Relaxed surfaces of SrLiGaN2 (P21/c)

Miller indices refer to the conventional cell with roughly a = 6.0 Å, b = 7.2 Å, c = 6.1 Å, beta = 91.0°. A slab's termination, or an adsorbate's site, needn't be the most stable one. Unless it was free, the lattice is the bulk crystal's, which may come from another functional.

A (102) slab (12 Ga, 12 Li, 24 N and 12 Sr atoms), relaxed in r2SCAN:
60
Lattice="7.2084 0 0 0 13.4162 0 0 0 22.5482" pbc="T T F"
Li 0.679 1.135 7.757
Li 2.925 7.843 7.757
Ga 4.592 0.9 8.28
Ga 6.221 7.608 8.28
N 2.858 0.054 8.426
Sr 6.289 4.498 8.37
N 0.746 6.762 8.426
Sr 4.524 11.206 8.37
Sr 2.65 4.885 8.452
Sr 0.954 11.593 8.452
N 4.601 6.652 8.559
N 6.212 13.36 8.559
N 4.3 2.721 8.742
N 6.513 9.429 8.742
N 0.935 2.861 8.791
N 2.669 9.569 8.791
Ga 2.47 1.837 9.321
Ga 1.134 8.545 9.321
Li 6.675 1.718 9.568
Li 4.138 8.427 9.568
Li 0.715 6.319 10.43
Li 2.889 13.027 10.43
Ga 4.617 6.244 10.59
Ga 6.196 12.952 10.59
N 2.839 5.408 11.002
N 0.765 12.116 11.002
Sr 4.536 3.147 11.228
N 6.192 5.237 11.171
Sr 6.277 9.855 11.228
N 4.62 11.945 11.171
Sr 0.932 3.561 11.32
Sr 2.673 10.269 11.32
N 2.588 1.471 11.378
N 1.016 8.179 11.378
N 6.443 1.3 11.547
N 4.369 8.008 11.547
Ga 1.013 0.464 11.959
Ga 2.591 7.172 11.959
Li 4.319 0.389 12.118
Li 6.493 7.098 12.118
Li 3.07 4.99 12.98
Li 0.534 11.698 12.98
Ga 6.075 4.871 13.227
Ga 4.738 11.579 13.227
N 4.539 3.847 13.757
N 0.696 3.987 13.806
N 6.273 10.555 13.757
N 2.909 10.695 13.806
N 0.997 0.056 13.989
N 2.608 6.764 13.989
Sr 6.254 1.823 14.097
N 6.462 6.654 14.122
Sr 4.558 8.531 14.097
N 4.35 13.362 14.122
Sr 2.685 2.21 14.178
Sr 0.919 8.918 14.178
Ga 0.988 5.808 14.268
Ga 2.617 12.516 14.268
Li 4.284 5.573 14.791
Li 6.529 12.281 14.791

A (102) slab with H added as an adsorbate (12 Ga, 1 H, 12 Li, 24 N and 12 Sr atoms), relaxed in r2SCAN with the first 36 atoms held:
61
Lattice="7.2084 0 0 0 13.4162 0 0 0 22.5482" pbc="T T F"
Li 0.679 1.135 6.507
Li 2.925 7.843 6.507
Ga 4.592 0.9 7.03
Ga 6.221 7.608 7.03
Sr 6.289 4.498 7.12
Sr 4.524 11.206 7.12
N 2.858 0.054 7.176
Sr 2.65 4.885 7.202
N 0.746 6.762 7.176
Sr 0.954 11.593 7.202
N 4.601 6.652 7.309
N 6.212 13.36 7.309
N 4.3 2.721 7.492
N 0.935 2.861 7.541
N 6.513 9.429 7.492
N 2.669 9.569 7.541
Ga 2.47 1.837 8.071
Ga 1.134 8.545 8.071
Li 6.675 1.718 8.318
Li 4.138 8.427 8.318
Li 0.715 6.319 9.18
Li 2.889 13.027 9.18
Ga 4.617 6.244 9.34
Ga 6.196 12.952 9.34
N 2.839 5.408 9.752
N 0.765 12.116 9.752
N 6.192 5.237 9.921
N 4.62 11.945 9.921
Sr 4.536 3.147 9.978
Sr 6.277 9.855 9.978
N 2.588 1.471 10.128
Sr 0.932 3.561 10.07
N 1.016 8.179 10.128
Sr 2.673 10.269 10.07
N 6.443 1.3 10.297
N 4.369 8.008 10.297
Ga 1.013 0.472 10.721
Ga 2.582 7.163 10.689
Li 6.538 7.098 10.844
Li 4.336 0.445 10.874
Li 3.091 5.004 11.718
Li 0.658 11.687 11.79
Ga 4.622 11.632 11.922
Ga 6.052 4.921 11.972
N 4.535 3.864 12.513
N 6.244 10.625 12.523
N 2.888 10.734 12.543
N 0.676 3.983 12.56
N 1.004 0.087 12.744
N 2.611 6.752 12.736
N 6.515 6.693 12.838
Sr 4.545 8.387 12.825
Sr 6.269 1.945 12.878
N 4.379 13.362 12.888
Sr 2.677 2.224 12.962
Ga 0.998 5.777 13.05
Sr 1.008 8.821 12.991
Ga 2.614 12.546 13.149
Li 6.442 12.575 13.434
H 6.071 10.519 13.538
Li 4.176 5.456 13.656

A (102) slab with H added as an adsorbate (12 Ga, 1 H, 12 Li, 24 N and 12 Sr atoms), relaxed in r2SCAN with the first 36 atoms held:
61
Lattice="7.2084 0 0 0 13.4162 0 0 0 22.5482" pbc="T T F"
Li 0.679 1.135 6.507
Li 2.925 7.843 6.507
Ga 4.592 0.9 7.03
Ga 6.221 7.608 7.03
Sr 6.289 4.498 7.12
Sr 4.524 11.206 7.12
N 2.858 0.054 7.176
Sr 2.65 4.885 7.202
N 0.746 6.762 7.176
Sr 0.954 11.593 7.202
N 4.601 6.652 7.309
N 6.212 13.36 7.309
N 4.3 2.721 7.492
N 0.935 2.861 7.541
N 6.513 9.429 7.492
N 2.669 9.569 7.541
Ga 2.47 1.837 8.071
Ga 1.134 8.545 8.071
Li 6.675 1.718 8.318
Li 4.138 8.427 8.318
Li 0.715 6.319 9.18
Li 2.889 13.027 9.18
Ga 4.617 6.244 9.34
Ga 6.196 12.952 9.34
N 2.839 5.408 9.752
N 0.765 12.116 9.752
N 6.192 5.237 9.921
N 4.62 11.945 9.921
Sr 4.536 3.147 9.978
Sr 6.277 9.855 9.978
N 2.588 1.471 10.128
Sr 0.932 3.561 10.07
N 1.016 8.179 10.128
Sr 2.673 10.269 10.07
N 6.443 1.3 10.297
N 4.369 8.008 10.297
Ga 1.021 0.469 10.653
Ga 2.586 7.177 10.712
Li 4.298 0.397 10.908
Li 6.506 7.109 10.873
Li 3.082 4.999 11.731
Li 0.574 11.68 11.83
Ga 4.721 11.581 11.893
Ga 6.079 4.884 11.966
N 4.554 3.843 12.513
N 2.897 10.695 12.535
N 0.697 3.982 12.564
N 6.225 10.561 12.556
N 1.209 0.154 12.685
N 2.605 6.763 12.742
Sr 4.548 8.52 12.844
Sr 6.235 1.879 12.872
N 6.462 6.65 12.873
Sr 2.691 2.267 13.013
Ga 0.988 5.809 13.024
Sr 0.915 8.934 13.007
N 4.443 13.294 12.951
H 0.404 13.153 13.165
Ga 2.741 12.431 13.34
Li 4.307 5.574 13.561
Li 5.702 11.919 13.99

A (102) slab (12 Ga, 12 Li, 24 N and 12 Sr atoms), relaxed in HSE06+D4 with the first 36 atoms held:
60
Lattice="7.2084 0 0 0 13.4162 0 0 0 22.5482" pbc="T T F"
Li 0.679 1.135 6.507
Li 2.925 7.843 6.507
Ga 4.592 0.9 7.03
Ga 6.221 7.608 7.03
Sr 6.289 4.498 7.12
Sr 4.524 11.206 7.12
N 2.858 0.054 7.176
Sr 2.65 4.885 7.202
N 0.746 6.762 7.176
Sr 0.954 11.593 7.202
N 4.601 6.652 7.309
N 6.212 13.36 7.309
N 4.3 2.721 7.492
N 0.935 2.861 7.541
N 6.513 9.429 7.492
N 2.669 9.569 7.541
Ga 2.47 1.837 8.071
Ga 1.134 8.545 8.071
Li 6.675 1.718 8.318
Li 4.138 8.427 8.318
Li 0.715 6.319 9.18
Li 2.889 13.027 9.18
Ga 4.617 6.244 9.34
Ga 6.196 12.952 9.34
N 2.839 5.408 9.752
N 0.765 12.116 9.752
N 6.192 5.237 9.921
N 4.62 11.945 9.921
Sr 4.536 3.147 9.978
Sr 6.277 9.855 9.978
N 2.588 1.471 10.128
Sr 0.932 3.561 10.07
N 1.016 8.179 10.128
Sr 2.673 10.269 10.07
N 6.443 1.3 10.297
N 4.369 8.008 10.297
Ga 1.012 0.461 10.695
Ga 2.592 7.169 10.695
Li 4.31 0.39 10.848
Li 6.502 7.098 10.848
Li 3.075 4.982 11.704
Li 0.529 11.69 11.704
Ga 6.068 4.875 11.954
Ga 4.744 11.583 11.954
N 4.534 3.847 12.478
N 0.688 3.988 12.525
N 6.279 10.555 12.478
N 2.916 10.697 12.525
N 0.997 0.05 12.712
N 2.607 6.758 12.712
Sr 6.244 1.811 12.803
N 6.473 6.655 12.84
Sr 4.569 8.519 12.803
N 4.34 13.363 12.84
Sr 2.684 2.208 12.877
Sr 0.92 8.916 12.877
Ga 0.988 5.807 12.965
Ga 2.616 12.515 12.965
Li 4.261 5.56 13.502
Li 6.551 12.268 13.502

A (102) slab with H added as an adsorbate (12 Ga, 1 H, 12 Li, 24 N and 12 Sr atoms, net moment 1 μB), relaxed in HSE06+D4 with the first 36 atoms held:
61
Lattice="7.2084 0 0 0 13.4162 0 0 0 22.5482" pbc="T T F"
Li 0.679 1.135 6.507
Li 2.925 7.843 6.507
Ga 4.592 0.9 7.03
Ga 6.221 7.608 7.03
Sr 6.289 4.498 7.12
Sr 4.524 11.206 7.12
N 2.858 0.054 7.176
Sr 2.65 4.885 7.202
N 0.746 6.762 7.176
Sr 0.954 11.593 7.202
N 4.601 6.652 7.309
N 6.212 13.36 7.309
N 4.3 2.721 7.492
N 0.935 2.861 7.541
N 6.513 9.429 7.492
N 2.669 9.569 7.541
Ga 2.47 1.837 8.071
Ga 1.134 8.545 8.071
Li 6.675 1.718 8.318
Li 4.138 8.427 8.318
Li 0.715 6.319 9.18
Li 2.889 13.027 9.18
Ga 4.617 6.244 9.34
Ga 6.196 12.952 9.34
N 2.839 5.408 9.752
N 0.765 12.116 9.752
N 6.192 5.237 9.921
N 4.62 11.945 9.921
Sr 4.536 3.147 9.978
Sr 6.277 9.855 9.978
N 2.588 1.471 10.128
Sr 0.932 3.561 10.07
N 1.016 8.179 10.128
Sr 2.673 10.269 10.07
N 6.443 1.3 10.297
N 4.369 8.008 10.297
Ga 1.011 0.468 10.7
Ga 2.583 7.166 10.674
Li 4.324 0.441 10.849
Li 6.554 7.102 10.828
Li 3.1 5.003 11.681
Li 0.639 11.691 11.751
Ga 6.048 4.918 11.943
Ga 4.63 11.639 11.899
N 4.529 3.87 12.483
N 0.672 3.988 12.532
N 6.245 10.642 12.472
N 2.893 10.741 12.51
N 1 0.09 12.711
N 2.613 6.751 12.714
Sr 6.262 1.929 12.829
N 6.514 6.686 12.797
Sr 4.571 8.372 12.795
Sr 2.678 2.222 12.893
N 4.359 13.369 12.851
Ga 0.994 5.789 12.972
Sr 1.016 8.852 12.982
Ga 2.605 12.549 13.076
Li 6.466 12.56 13.412
H 6.118 10.517 13.489
Li 4.162 5.461 13.584
